Relaxed structures from a DFT study of Cd on Ti's site in TiN (Fm-3m)

They can include metastable forms and reference structures, such as a clean host or a free molecule. Learned potentials proposed many of the starting structures, and made any amorphous part.

A periodic cell (CdN64Ti63), relaxed in PBEsol:
128
Lattice="0 8.4076 8.4076 8.4076 0 8.4076 8.4076 8.4076 0" pbc="T T T"
N 2.1 2.104 2.102
N 4.202 4.205 2.102
N 6.303 6.307 2.102
Ti 8.404 6.284 2.123
Ti 6.282 8.409 2.126
Ti 10.529 8.409 2.126
N 8.405 8.409 2.227
N 4.202 2.104 4.203
N 2.1 4.205 4.203
Ti 4.2 4.205 4.204
N 6.303 4.205 4.203
Ti 8.407 4.205 4.204
N 4.202 6.307 4.203
Ti 6.306 6.311 4.2
N 8.405 6.309 4.209
Ti 10.505 6.311 4.2
N 6.306 8.409 4.209
N 10.505 8.409 4.209
Ti 12.608 8.409 4.204
Ti 6.306 10.507 4.2
N 8.405 10.509 4.209
Ti 10.505 10.507 4.2
Ti 8.407 8.409 4.256
Ti 6.282 0.001 6.28
N 6.303 2.104 6.305
Ti 8.404 2.127 6.283
N 4.202 4.205 6.304
Ti 6.309 4.203 6.308
N 8.405 4.211 6.307
Ti 10.502 4.203 6.308
N 2.1 6.307 6.305
Ti 4.201 6.312 6.311
N 6.303 6.306 6.304
Ti 8.404 6.299 6.298
N 10.508 6.306 6.304
Ti 12.613 6.312 6.311
N 4.208 8.409 6.307
Ti 6.297 8.409 6.296
N 8.405 8.409 6.33
Ti 10.514 8.409 6.295
N 12.603 8.409 6.307
Ti 4.201 10.506 6.311
N 6.303 10.512 6.304
Ti 8.404 10.519 6.299
N 10.508 10.512 6.304
Ti 12.613 10.506 6.311
Ti 6.309 12.615 6.308
N 8.406 12.607 6.307
Ti 10.502 12.615 6.308
Cd 8.406 0.001 8.407
Ti 10.532 2.127 8.408
N 8.405 2.229 8.407
Ti 4.2 4.205 8.406
N 6.306 4.211 8.407
N 10.505 4.211 8.407
Ti 12.608 4.205 8.406
Ti 8.407 4.257 8.406
Ti 2.124 6.284 8.408
N 4.208 6.309 8.407
Ti 6.295 6.299 8.408
N 8.405 6.332 8.407
Ti 10.516 6.299 8.408
N 12.603 6.309 8.407
Ti 14.687 6.284 8.408
N 2.225 8.409 8.407
Ti 4.253 8.409 8.406
N 6.328 8.409 8.407
Ti 8.406 8.409 8.407
N 10.483 8.409 8.407
Ti 12.557 8.409 8.406
N 14.585 8.409 8.407
N 4.208 10.509 8.407
Ti 6.295 10.519 8.408
N 8.405 10.486 8.407
Ti 10.516 10.519 8.408
N 12.603 10.509 8.407
Ti 14.687 10.534 8.408
N 6.306 12.607 8.407
Ti 8.407 12.561 8.406
N 10.505 12.607 8.407
N 8.405 14.589 8.407
Ti 8.404 2.127 10.531
Ti 6.309 4.203 10.506
N 8.405 4.211 10.507
Ti 10.502 4.203 10.506
Ti 4.201 6.312 10.503
N 6.303 6.306 10.51
Ti 8.404 6.299 10.516
N 10.508 6.306 10.51
Ti 12.613 6.312 10.503
N 4.208 8.409 10.507
Ti 6.297 8.409 10.518
N 8.405 8.409 10.484
Ti 10.513 8.409 10.519
N 12.603 8.409 10.507
Ti 4.201 10.506 10.503
N 6.303 10.512 10.51
Ti 8.404 10.519 10.516
N 10.508 10.512 10.51
Ti 12.613 10.506 10.503
N 14.711 10.511 10.509
Ti 6.309 12.616 10.506
N 8.406 12.607 10.507
Ti 10.502 12.615 10.506
N 12.609 12.613 10.51
N 10.508 14.715 10.509
Ti 8.407 4.205 12.612
Ti 6.306 6.311 12.613
N 8.406 6.309 12.605
Ti 10.504 6.311 12.612
N 6.306 8.409 12.605
Ti 8.407 8.409 12.559
N 10.505 8.409 12.605
Ti 12.608 8.409 12.612
Ti 6.306 10.507 12.613
N 8.406 10.509 12.605
Ti 10.504 10.507 12.612
N 12.609 10.512 12.611
N 10.508 12.613 12.611
Ti 12.608 12.613 12.612
N 14.711 12.613 12.611
N 12.609 14.714 12.611
N 8.405 8.409 14.587
Ti 10.529 8.409 14.688
N 10.508 10.511 14.713
N 12.609 12.613 14.712
N 14.711 14.715 14.713
Ti 16.812 14.691 14.691
